Relaxed structures from a DFT study of Co on Zn's site at the coherent twin boundary on (111) in ZnSe (F-43m)

They can include metastable forms and reference structures, such as a clean host or a free molecule. Learned potentials proposed many of the starting structures, and made any amorphous part.

A guest at one site (CoSe120Zn119, net moment 3 μB), relaxed in r2SCAN:
240
Lattice="12.0207 -6.9402 0 0 13.8803 0 0 0 32.7394" pbc="T T T"
Se 6.01 -3.47 2.443
Se 10.017 -3.47 2.443
Se 0 0 2.443
Se 4.007 0 2.443
Se 8.014 0 2.444
Se 2.003 3.47 2.443
Se 6.01 3.47 2.443
Se 10.017 3.47 2.443
Se 0 6.94 2.443
Se 4.007 6.94 2.444
Se 8.014 6.94 2.443
Se 2.003 10.41 2.443
Zn 8.014 -4.627 3.261
Zn 2.003 -1.157 3.261
Zn 6.01 -1.157 3.262
Zn 10.018 -1.157 3.262
Zn 0 2.313 3.261
Zn 4.007 2.313 3.261
Zn 8.014 2.314 3.262
Zn 2.003 5.783 3.262
Zn 6.011 5.783 3.262
Zn 10.017 5.783 3.261
Zn 0 9.254 3.261
Zn 4.007 9.254 3.262
Se 8.014 -4.627 5.715
Se 2.003 -1.157 5.715
Se 6.009 -1.157 5.716
Se 10.018 -1.158 5.716
Se 0 2.313 5.715
Se 4.007 2.313 5.715
Se 8.014 2.314 5.716
Se 2.003 5.783 5.716
Se 6.011 5.783 5.716
Se 10.018 5.784 5.715
Se 0 9.254 5.715
Se 4.007 9.254 5.716
Zn 10.018 -5.784 6.539
Zn 4.005 -2.312 6.541
Zn 8.013 -2.313 6.538
Zn 2.003 1.157 6.539
Zn 6.011 1.157 6.538
Zn 10.017 1.156 6.538
Zn 0 4.625 6.541
Zn 4.007 4.627 6.538
Zn 8.016 4.628 6.541
Zn 2.003 8.096 6.538
Zn 6.01 8.097 6.538
Zn 0 11.567 6.539
Se 10.017 -5.784 8.998
Se 4.003 -2.312 9.001
Se 8.013 -2.313 8.997
Se 2.003 1.156 8.998
Se 6.011 1.158 8.997
Se 10.018 1.155 8.997
Se 0 4.623 9.001
Se 4.008 4.627 8.997
Se 8.017 4.629 9.001
Se 2.003 8.096 8.997
Se 6.01 8.098 8.997
Se 0 11.567 8.998
Zn 8.014 -4.627 9.817
Zn 2 -1.155 9.824
Zn 6.009 -1.156 9.817
Zn 10.017 -1.158 9.817
Zn 0 2.309 9.824
Zn 4.007 2.313 9.817
Zn 8.015 2.314 9.817
Zn 2.004 5.782 9.817
Zn 6.011 5.784 9.817
Zn 10.02 5.785 9.824
Zn 0 9.253 9.817
Zn 4.006 9.254 9.817
Se 8.014 -4.627 12.269
Se 6.006 -1.155 12.27
Se 10.018 -1.161 12.27
Se 1.977 -1.142 12.28
Se 0 2.283 12.28
Se 4.007 2.313 12.269
Se 8.017 2.316 12.27
Se 2.003 5.779 12.27
Se 6.014 5.785 12.27
Se 10.043 5.798 12.28
Se 0 9.253 12.269
Se 4.004 9.256 12.27
Zn 6.01 -3.47 13.086
Zn 10.022 -3.476 13.085
Co 0 0 13.086
Zn 3.999 -0.001 13.085
Zn 8.014 0 13.086
Zn 1.998 3.464 13.085
Zn 6.011 3.47 13.086
Zn 10.02 3.477 13.085
Zn 0 6.94 13.086
Zn 4.007 6.94 13.086
Zn 8.022 6.939 13.085
Zn 2 10.417 13.085
Se 6.01 -3.47 15.54
Se 10.018 -3.471 15.539
Se 0 0 15.507
Se 4.006 -0.001 15.539
Se 8.014 0 15.54
Se 2.003 3.469 15.539
Se 6.01 3.47 15.54
Se 10.017 3.471 15.539
Se 0 6.94 15.54
Se 4.007 6.94 15.54
Se 8.015 6.94 15.539
Se 2.003 10.411 15.539
Zn 10.023 -5.787 16.351
Zn 4.007 -2.314 16.357
Zn 8.014 -2.314 16.357
Zn 1.998 1.153 16.351
Zn 6.009 1.156 16.357
Zn 10.017 1.157 16.357
Zn 0 4.626 16.357
Zn 4.006 4.626 16.357
Zn 8.014 4.627 16.357
Zn 2.003 8.097 16.357
Zn 6.011 8.096 16.357
Zn 0 11.573 16.351
Se 10.019 -5.785 18.806
Se 4.007 -2.314 18.811
Se 8.014 -2.314 18.811
Se 2.001 1.155 18.806
Se 6.01 1.156 18.811
Se 10.017 1.157 18.811
Se 0 4.627 18.811
Se 4.006 4.626 18.811
Se 8.013 4.626 18.811
Se 2.003 8.097 18.811
Se 6.011 8.096 18.811
Se 0 11.569 18.806
Zn 8.015 -4.628 19.626
Zn 2.003 -1.157 19.627
Zn 6.01 -1.157 19.628
Zn 10.017 -1.156 19.628
Zn 0 2.313 19.627
Zn 4.005 2.312 19.626
Zn 8.013 2.313 19.628
Zn 2.003 5.784 19.628
Zn 6.01 5.783 19.628
Zn 10.017 5.783 19.627
Zn 0 9.255 19.626
Zn 4.007 9.253 19.628
Se 8.014 -4.628 22.08
Se 2.003 -1.157 22.081
Se 6.01 -1.157 22.082
Se 10.017 -1.157 22.082
Se 0 2.313 22.081
Se 4.006 2.313 22.08
Se 8.013 2.313 22.082
Se 2.003 5.783 22.082
Se 6.01 5.783 22.082
Se 10.017 5.783 22.081
Se 0 9.254 22.08
Se 4.007 9.253 22.082
Zn 6.011 -3.471 22.905
Zn 10.017 -3.47 22.905
Zn 0 0 22.905
Zn 4.006 0 22.905
Zn 8.013 0 22.906
Zn 2.003 3.47 22.905
Zn 6.009 3.469 22.905
Zn 10.017 3.47 22.905
Zn 0 6.941 22.905
Zn 4.007 6.94 22.906
Zn 8.014 6.94 22.905
Zn 2.003 10.41 22.905
Se 6.01 -3.471 25.364
Se 10.017 -3.47 25.365
Se 0 0 25.365
Se 4.007 0 25.365
Se 8.014 0 25.365
Se 2.003 3.47 25.365
Se 6.01 3.47 25.364
Se 10.017 3.47 25.365
Se 0 6.94 25.364
Se 4.007 6.94 25.365
Se 8.014 6.94 25.365
Se 2.003 10.41 25.365
Zn 8.014 -4.627 26.185
Zn 2.003 -1.157 26.185
Zn 6.01 -1.157 26.185
Zn 10.017 -1.157 26.185
Zn 0 2.313 26.185
Zn 4.007 2.313 26.185
Zn 8.013 2.313 26.185
Zn 2.003 5.783 26.185
Zn 6.01 5.783 26.185
Zn 10.017 5.783 26.185
Zn 0 9.254 26.185
Zn 4.007 9.253 26.185
Se 8.014 -4.627 28.638
Se 2.003 -1.157 28.638
Se 6.01 -1.157 28.638
Se 10.017 -1.157 28.638
Se 0 2.313 28.638
Se 4.007 2.313 28.638
Se 8.014 2.313 28.638
Se 2.003 5.783 28.638
Se 6.01 5.783 28.638
Se 10.017 5.783 28.638
Se 0 9.253 28.638
Se 4.007 9.253 28.638
Zn 10.017 -5.784 29.456
Zn 4.007 -2.314 29.456
Zn 8.014 -2.313 29.456
Zn 2.003 1.157 29.456
Zn 6.01 1.156 29.456
Zn 10.017 1.156 29.456
Zn 0 4.627 29.456
Zn 4.007 4.627 29.456
Zn 8.014 4.627 29.456
Zn 2.003 8.097 29.456
Zn 6.01 8.097 29.456
Zn 0 11.567 29.456
Se 10.017 -5.784 31.91
Se 4.007 -2.314 31.91
Se 8.014 -2.313 31.91
Se 2.003 1.157 31.91
Se 6.01 1.157 31.91
Se 10.017 1.156 31.91
Se 0 4.627 31.91
Se 4.007 4.627 31.91
Se 8.014 4.627 31.91
Se 2.003 8.097 31.91
Se 6.01 8.097 31.91
Se 0 11.567 31.91
Zn 6.01 -3.47 32.729
Zn 10.017 -3.47 32.728
Zn 0 0 32.728
Zn 4.007 0 32.728
Zn 8.014 0 32.729
Zn 2.003 3.47 32.728
Zn 6.01 3.47 32.729
Zn 10.017 3.47 32.728
Zn 0 6.94 32.729
Zn 4.007 6.94 32.729
Zn 8.014 6.94 32.728
Zn 2.003 10.41 32.728

A guest at one site (CoSe120Zn119, net moment 3 μB), relaxed in r2SCAN:
240
Lattice="12.0207 -6.9402 0 0 13.8803 0 0 0 32.7394" pbc="T T T"
Se 6.012 -3.47 2.443
Se 10.02 -3.472 2.446
Se 0 0 2.444
Se 4.007 0 2.444
Se 8.015 -0.001 2.443
Se 2.004 3.47 2.444
Se 6.008 3.468 2.446
Se 10.016 3.47 2.443
Se 0 6.941 2.443
Se 4.007 6.941 2.443
Se 8.013 6.939 2.443
Se 2.004 10.414 2.446
Zn 8.015 -4.627 3.261
Zn 2.004 -1.154 3.267
Zn 6.011 -1.157 3.26
Zn 10.019 -1.157 3.261
Zn 0.003 2.312 3.267
Zn 4.005 2.312 3.267
Zn 8.013 2.313 3.261
Zn 2.004 5.783 3.26
Zn 6.01 5.783 3.261
Zn 10.018 5.783 3.26
Zn 0 9.255 3.261
Zn 4.007 9.255 3.261
Se 8.018 -4.628 5.714
Se 6.011 -1.157 5.713
Se 10.021 -1.159 5.714
Se 2.004 -1.128 5.723
Se 0.025 2.299 5.723
Se 3.982 2.299 5.723
Se 8.01 2.312 5.714
Se 2.004 5.784 5.713
Se 6.007 5.781 5.714
Se 10.017 5.783 5.713
Se 0.001 9.258 5.714
Se 4.007 9.258 5.714
Zn 10.025 -5.783 6.536
Zn 4.003 -2.307 6.536
Zn 8.015 -2.314 6.536
Co 2.004 1.157 6.527
Zn 6.003 1.157 6.536
Zn 10.018 1.157 6.536
Zn 0.004 4.62 6.536
Zn 4.004 4.62 6.536
Zn 8.013 4.626 6.536
Zn 2.004 8.098 6.536
Zn 6.011 8.097 6.536
Zn 0.004 11.573 6.536
Se 10.019 -5.783 8.995
Se 4.006 -2.313 8.995
Se 8.014 -2.313 8.995
Se 2.004 1.157 8.961
Se 6.01 1.157 8.995
Se 10.018 1.157 8.995
Se 0.001 4.626 8.995
Se 4.007 4.626 8.995
Se 8.014 4.627 8.995
Se 2.004 8.097 8.995
Se 6.011 8.097 8.995
Se 0.001 11.568 8.995
Zn 8.015 -4.627 9.814
Zn 6.01 -1.156 9.814
Zn 10.018 -1.157 9.814
Zn 2.004 -1.149 9.809
Zn 0.007 2.31 9.809
Zn 4.001 2.31 9.809
Zn 8.013 2.313 9.814
Zn 2.004 5.783 9.814
Zn 6.01 5.783 9.814
Zn 10.018 5.784 9.814
Zn 0 9.254 9.814
Zn 4.007 9.254 9.814
Se 8.014 -4.627 12.267
Se 2.004 -1.154 12.263
Se 6.011 -1.157 12.267
Se 10.018 -1.157 12.267
Se 0.003 2.312 12.263
Se 4.005 2.312 12.263
Se 8.014 2.313 12.267
Se 2.004 5.784 12.267
Se 6.01 5.783 12.267
Se 10.018 5.783 12.267
Se 0 9.254 12.267
Se 4.007 9.254 12.267
Zn 6.011 -3.47 13.085
Zn 10.019 -3.471 13.082
Zn 0 0 13.084
Zn 4.007 0 13.084
Zn 8.014 0 13.085
Zn 2.004 3.47 13.084
Zn 6.009 3.469 13.082
Zn 10.017 3.47 13.085
Zn 0.001 6.94 13.085
Zn 4.007 6.94 13.085
Zn 8.014 6.94 13.085
Zn 2.004 10.412 13.082
Se 6.011 -3.47 15.539
Se 10.018 -3.471 15.537
Se 0 0 15.538
Se 4.007 0 15.538
Se 8.014 0 15.539
Se 2.004 3.47 15.538
Se 6.01 3.47 15.537
Se 10.017 3.47 15.539
Se 0 6.94 15.539
Se 4.007 6.94 15.539
Se 8.014 6.94 15.539
Se 2.004 10.411 15.537
Zn 10.018 -5.784 16.356
Zn 4.007 -2.313 16.356
Zn 8.015 -2.314 16.356
Zn 2.004 1.157 16.357
Zn 6.011 1.157 16.357
Zn 10.017 1.157 16.357
Zn 0 4.627 16.356
Zn 4.007 4.627 16.356
Zn 8.013 4.626 16.356
Zn 2.004 8.098 16.356
Zn 6.011 8.097 16.357
Zn 0 11.567 16.356
Se 10.018 -5.784 18.811
Se 4.007 -2.313 18.811
Se 8.014 -2.314 18.81
Se 2.004 1.157 18.811
Se 6.011 1.157 18.811
Se 10.017 1.157 18.811
Se 0 4.627 18.811
Se 4.007 4.627 18.811
Se 8.014 4.627 18.81
Se 2.004 8.097 18.81
Se 6.011 8.097 18.811
Se 0 11.567 18.811
Zn 8.014 -4.627 19.629
Zn 2.004 -1.157 19.629
Zn 6.011 -1.157 19.628
Zn 10.017 -1.157 19.629
Zn 0 2.313 19.629
Zn 4.007 2.313 19.629
Zn 8.014 2.313 19.629
Zn 2.004 5.784 19.628
Zn 6.01 5.783 19.629
Zn 10.017 5.783 19.628
Zn 0 9.254 19.629
Zn 4.007 9.254 19.629
Se 8.014 -4.627 22.083
Se 2.004 -1.157 22.082
Se 6.011 -1.157 22.082
Se 10.017 -1.157 22.083
Se 0 2.313 22.082
Se 4.007 2.313 22.083
Se 8.014 2.313 22.083
Se 2.004 5.783 22.082
Se 6.01 5.783 22.083
Se 10.017 5.783 22.082
Se 0 9.253 22.083
Se 4.007 9.254 22.083
Zn 6.01 -3.47 22.906
Zn 10.017 -3.47 22.906
Zn 0 0 22.906
Zn 4.007 0 22.906
Zn 8.014 0 22.906
Zn 2.004 3.47 22.906
Zn 6.01 3.47 22.906
Zn 10.017 3.47 22.906
Zn 0 6.94 22.906
Zn 4.007 6.94 22.906
Zn 8.014 6.94 22.906
Zn 2.004 10.41 22.906
Se 6.011 -3.47 25.366
Se 10.017 -3.47 25.366
Se 0 0 25.366
Se 4.007 0 25.366
Se 8.014 0 25.366
Se 2.004 3.47 25.366
Se 6.01 3.47 25.366
Se 10.017 3.47 25.366
Se 0 6.94 25.366
Se 4.007 6.94 25.366
Se 8.014 6.94 25.366
Se 2.004 10.41 25.366
Zn 8.014 -4.627 26.186
Zn 2.004 -1.157 26.186
Zn 6.011 -1.157 26.186
Zn 10.017 -1.157 26.186
Zn 0 2.313 26.186
Zn 4.007 2.313 26.186
Zn 8.014 2.313 26.186
Zn 2.004 5.784 26.186
Zn 6.01 5.783 26.185
Zn 10.017 5.783 26.186
Zn 0 9.254 26.186
Zn 4.007 9.254 26.185
Se 8.014 -4.627 28.639
Se 2.004 -1.157 28.639
Se 6.011 -1.157 28.639
Se 10.018 -1.157 28.639
Se 0 2.313 28.639
Se 4.007 2.313 28.639
Se 8.014 2.313 28.639
Se 2.004 5.784 28.639
Se 6.01 5.783 28.639
Se 10.017 5.783 28.639
Se 0 9.254 28.639
Se 4.007 9.254 28.639
Zn 10.017 -5.784 29.457
Zn 4.007 -2.313 29.457
Zn 8.015 -2.314 29.457
Zn 2.004 1.157 29.457
Zn 6.011 1.157 29.457
Zn 10.017 1.157 29.456
Zn 0 4.627 29.457
Zn 4.007 4.627 29.457
Zn 8.013 4.626 29.457
Zn 2.004 8.097 29.457
Zn 6.011 8.097 29.456
Zn 0 11.567 29.457
Se 10.017 -5.784 31.911
Se 4.007 -2.313 31.911
Se 8.015 -2.314 31.912
Se 2.004 1.157 31.911
Se 6.011 1.156 31.911
Se 10.017 1.157 31.91
Se 0 4.627 31.911
Se 4.007 4.627 31.911
Se 8.013 4.626 31.912
Se 2.004 8.098 31.912
Se 6.011 8.097 31.91
Se 0 11.567 31.911
Zn 6.011 -3.47 32.728
Zn 10.019 -3.471 32.731
Zn 0 0 32.729
Zn 4.007 0 32.729
Zn 8.014 0 32.728
Zn 2.004 3.47 32.729
Zn 6.009 3.469 32.731
Zn 10.017 3.47 32.728
Zn 0 6.941 32.728
Zn 4.007 6.941 32.728
Zn 8.014 6.94 32.728
Zn 2.004 10.412 32.731

A guest at one site (CoSe120Zn119, net moment 3 μB), relaxed in r2SCAN:
240
Lattice="12.0207 -6.9402 0 0 13.8803 0 0 0 32.7394" pbc="T T T"
Se 6.011 -3.469 2.444
Se 10.018 -3.471 2.444
Se 0 0 2.443
Se 4.007 0 2.443
Se 8.014 0 2.444
Se 2.003 3.47 2.443
Se 6.011 3.47 2.443
Se 10.017 3.469 2.444
Se 0.001 6.94 2.444
Se 4.007 6.94 2.444
Se 8.013 6.94 2.444
Se 2.004 10.411 2.444
Zn 8.014 -4.627 3.261
Zn 2.004 -1.156 3.262
Zn 6.011 -1.156 3.263
Zn 10.018 -1.157 3.261
Zn 0.001 2.313 3.262
Zn 4.007 2.313 3.259
Zn 8.013 2.313 3.263
Zn 2.005 5.783 3.263
Zn 6.01 5.783 3.263
Zn 10.017 5.783 3.261
Zn 0 9.253 3.261
Zn 4.007 9.254 3.261
Se 8.014 -4.627 5.715
Se 2.004 -1.154 5.717
Se 6.011 -1.154 5.717
Se 10.018 -1.157 5.714
Se 0.002 2.312 5.717
Se 4.007 2.314 5.711
Se 8.012 2.312 5.717
Se 2.005 5.782 5.717
Se 6.009 5.782 5.717
Se 10.017 5.783 5.714
Se 0 9.253 5.715
Se 4.007 9.254 5.714
Zn 10.018 -5.784 6.538
Zn 4.008 -2.313 6.538
Zn 8.014 -2.313 6.538
Zn 2.007 1.159 6.545
Zn 6.007 1.159 6.545
Zn 10.017 1.156 6.538
Zn 0 4.626 6.538
Zn 4.007 4.623 6.545
Zn 8.014 4.626 6.538
Zn 2.005 8.096 6.537
Zn 6.01 8.096 6.537
Zn 0.001 11.568 6.537
Se 10.022 -5.783 8.997
Se 4.007 -2.313 8.996
Se 8.011 -2.311 8.997
Se 2.029 1.171 9.006
Se 5.986 1.171 9.007
Se 10.013 1.158 8.997
Se 0 4.627 8.997
Se 4.007 4.598 9.007
Se 8.014 4.627 8.997
Se 2.004 8.093 8.997
Se 6.009 8.093 8.997
Se 0.003 11.57 8.996
Zn 8.014 -4.627 9.815
Zn 6.008 -1.15 9.815
Zn 10.017 -1.157 9.816
Zn 2.006 -1.15 9.815
Zn 0.008 2.313 9.815
Co 4.007 2.313 9.812
Zn 8.007 2.313 9.815
Zn 2.009 5.778 9.815
Zn 6.006 5.778 9.814
Zn 10.018 5.783 9.816
Zn 0 9.254 9.815
Zn 4.007 9.253 9.815
Se 4.007 2.313 12.234
Se 8.014 -4.627 12.267
Se 2.004 -1.156 12.267
Se 6.01 -1.156 12.268
Se 10.017 -1.157 12.268
Se 0 2.313 12.268
Se 8.013 2.313 12.268
Se 2.004 5.783 12.268
Se 6.009 5.782 12.267
Se 10.017 5.783 12.268
Se 0 9.254 12.267
Se 4.007 9.254 12.268
Zn 6.01 -3.47 13.084
Zn 10.018 -3.47 13.085
Zn 0 0 13.085
Zn 4.007 0.007 13.078
Zn 8.014 0 13.086
Zn 2.009 3.466 13.078
Zn 6.005 3.467 13.079
Zn 10.016 3.47 13.085
Zn 0.001 6.94 13.085
Zn 4.007 6.94 13.085
Zn 8.013 6.939 13.085
Zn 2.003 10.411 13.084
Se 6.01 -3.47 15.538
Se 10.018 -3.471 15.539
Se 0 0 15.539
Se 4.006 0.003 15.533
Se 8.014 0 15.54
Se 2.005 3.469 15.533
Se 6.007 3.469 15.534
Se 10.017 3.469 15.539
Se 0 6.94 15.539
Se 4.007 6.94 15.539
Se 8.013 6.94 15.538
Se 2.003 10.411 15.538
Zn 10.017 -5.784 16.357
Zn 4.007 -2.311 16.353
Zn 8.014 -2.314 16.357
Zn 2.003 1.157 16.355
Zn 6.01 1.156 16.355
Zn 10.017 1.156 16.357
Zn 0.002 4.625 16.354
Zn 4.006 4.627 16.355
Zn 8.011 4.625 16.353
Zn 2.003 8.097 16.357
Zn 6.01 8.097 16.357
Zn -0.001 11.567 16.356
Se 10.017 -5.784 18.811
Se 4.007 -2.312 18.808
Se 8.014 -2.314 18.811
Se 2.004 1.157 18.81
Se 6.01 1.157 18.809
Se 10.017 1.156 18.811
Se 0.001 4.626 18.809
Se 4.007 4.626 18.809
Se 8.013 4.626 18.808
Se 2.003 8.097 18.811
Se 6.01 8.097 18.811
Se 0 11.567 18.81
Zn 8.014 -4.627 19.628
Zn 2.003 -1.157 19.628
Zn 6.01 -1.157 19.628
Zn 10.018 -1.157 19.627
Zn 0 2.313 19.628
Zn 4.007 2.313 19.628
Zn 8.013 2.313 19.627
Zn 2.004 5.783 19.628
Zn 6.01 5.783 19.628
Zn 10.016 5.783 19.627
Zn 0 9.253 19.628
Zn 4.007 9.254 19.627
Se 8.014 -4.627 22.082
Se 2.003 -1.157 22.082
Se 6.01 -1.157 22.081
Se 10.017 -1.157 22.081
Se 0 2.313 22.082
Se 4.007 2.313 22.082
Se 8.014 2.313 22.081
Se 2.003 5.783 22.082
Se 6.01 5.783 22.081
Se 10.017 5.783 22.081
Se 0 9.253 22.082
Se 4.007 9.254 22.081
Zn 6.01 -3.47 22.905
Zn 10.017 -3.47 22.905
Zn 0 0 22.905
Zn 4.007 0 22.905
Zn 8.014 0 22.905
Zn 2.003 3.47 22.905
Zn 6.01 3.47 22.905
Zn 10.017 3.47 22.905
Zn 0 6.94 22.905
Zn 4.007 6.94 22.905
Zn 8.014 6.94 22.905
Zn 2.003 10.41 22.905
Se 6.01 -3.47 25.365
Se 10.017 -3.47 25.365
Se 0 0 25.365
Se 4.007 0 25.365
Se 8.014 0 25.365
Se 2.003 3.47 25.365
Se 6.01 3.47 25.365
Se 10.017 3.47 25.365
Se 0 6.94 25.365
Se 4.007 6.94 25.365
Se 8.014 6.94 25.365
Se 2.003 10.41 25.365
Zn 8.014 -4.627 26.185
Zn 2.003 -1.157 26.185
Zn 6.01 -1.157 26.185
Zn 10.017 -1.157 26.185
Zn 0 2.313 26.185
Zn 4.007 2.313 26.185
Zn 8.014 2.313 26.185
Zn 2.004 5.783 26.185
Zn 6.01 5.783 26.185
Zn 10.017 5.783 26.185
Zn 0 9.253 26.185
Zn 4.007 9.253 26.185
Se 8.014 -4.627 28.638
Se 2.003 -1.157 28.638
Se 6.01 -1.157 28.638
Se 10.017 -1.157 28.638
Se 0 2.313 28.638
Se 4.007 2.313 28.638
Se 8.014 2.313 28.638
Se 2.003 5.783 28.638
Se 6.01 5.783 28.638
Se 10.017 5.783 28.638
Se 0 9.253 28.638
Se 4.007 9.253 28.638
Zn 10.017 -5.784 29.457
Zn 4.007 -2.314 29.456
Zn 8.014 -2.314 29.457
Zn 2.003 1.157 29.456
Zn 6.01 1.156 29.456
Zn 10.017 1.156 29.457
Zn 0 4.627 29.456
Zn 4.007 4.627 29.456
Zn 8.014 4.627 29.456
Zn 2.003 8.097 29.457
Zn 6.01 8.097 29.457
Zn 0 11.567 29.457
Se 10.017 -5.784 31.911
Se 4.007 -2.314 31.91
Se 8.014 -2.314 31.911
Se 2.004 1.157 31.91
Se 6.011 1.156 31.91
Se 10.018 1.156 31.911
Se 0 4.627 31.91
Se 4.007 4.627 31.91
Se 8.014 4.627 31.91
Se 2.004 8.097 31.911
Se 6.01 8.097 31.911
Se 0 11.567 31.911
Zn 6.011 -3.47 32.729
Zn 10.018 -3.471 32.729
Zn 0 0 32.729
Zn 4.007 -0.001 32.728
Zn 8.014 0 32.729
Zn 2.003 3.47 32.728
Zn 6.011 3.47 32.728
Zn 10.017 3.47 32.729
Zn 0.001 6.94 32.729
Zn 4.007 6.94 32.729
Zn 8.014 6.94 32.729
Zn 2.004 10.41 32.729
